Relaxed surfaces of Cd4ZnBe3S8 (C2)

Miller indices refer to the conventional cell with roughly a = 7.8 Å, b = 10.4 Å, c = 7.8 Å, beta = 90.1°. A slab's termination, or an adsorbate's site, needn't be the most stable one. Unless it was free, the lattice is the bulk crystal's, which may come from another functional.

A (001) slab (6 Be, 8 Cd, 16 S and 2 Zn atoms), relaxed in r2SCAN+rVV10 with the first 14 atoms held:
32
Lattice="6.4841 0 0 -1.8237 6.2223 0 0 0 28.481" pbc="T T F"
Cd 2.301 3.133 11.321
Zn -1.811 6.213 11.321
S 2.219 0.617 11.571
S 5.255 0.628 13.153
Be 3.257 0.023 13.315
Cd -0.901 3.126 13.308
S 1.436 4.103 13.516
S 2.327 0.996 14.965
Be 2.315 3.126 15.209
Cd -1.786 6.198 15.209
S 4.363 3.713 15.452
S 1.13 3.695 16.902
Be 5.557 3.095 17.103
Cd 1.41 6.212 17.11
S 2.338 0.978 7.133
S 4.406 3.594 7.567
Cd -1.554 5.993 7.685
Be 2.528 2.836 7.891
S 1.121 3.705 9.119
Cd 3.23 0.007 9.294
Be 5.526 3.072 9.266
S 5.527 0.991 9.484
S 4.699 3.911 11.055
S 5.557 0.996 17.314
S 4.681 3.942 18.814
Cd 2.317 3.156 19.113
Zn 4.644 6.216 19.234
S 2.226 0.637 19.363
Be 1.694 5.964 20.667
Cd -0.638 2.881 20.762
S 5.329 0.507 21.178
S 1.457 4.067 21.305

A (001) slab (6 Be, 8 Cd, 16 S and 2 Zn atoms), relaxed in r2SCAN+rVV10 with the first 14 atoms held:
32
Lattice="6.4841 0 0 -1.8237 6.2223 0 0 0 28.3488" pbc="T T F"
Be 2.315 3.126 11.328
Cd -1.786 6.198 11.328
S 4.363 3.713 11.571
S 1.13 3.695 13.021
Be 5.557 3.095 13.222
Cd 1.41 6.212 13.229
S 5.539 1.007 13.383
S 4.695 3.923 14.965
Cd 2.304 3.137 15.216
Zn -1.807 6.217 15.216
S 2.222 0.622 15.466
S 5.258 0.633 17.048
Be 3.26 0.028 17.21
Cd -0.898 3.131 17.202
S 4.729 3.828 7.067
S 2.336 0.481 7.53
Cd 2.591 2.904 7.826
Zn -1.567 5.918 7.807
S 5.267 0.634 9.239
Be 3.242 0.014 9.353
Cd -0.918 3.146 9.367
S 1.411 4.105 9.674
S 2.34 0.99 11.059
S 1.444 4.102 17.41
S 2.297 0.991 18.829
Be 2.282 3.103 19.138
Cd 0.004 0.025 19.205
S 4.352 3.728 19.366
Be -0.73 2.838 20.574
Cd 1.673 6.006 20.685
S 1.16 3.59 20.849
S 5.545 0.989 21.344
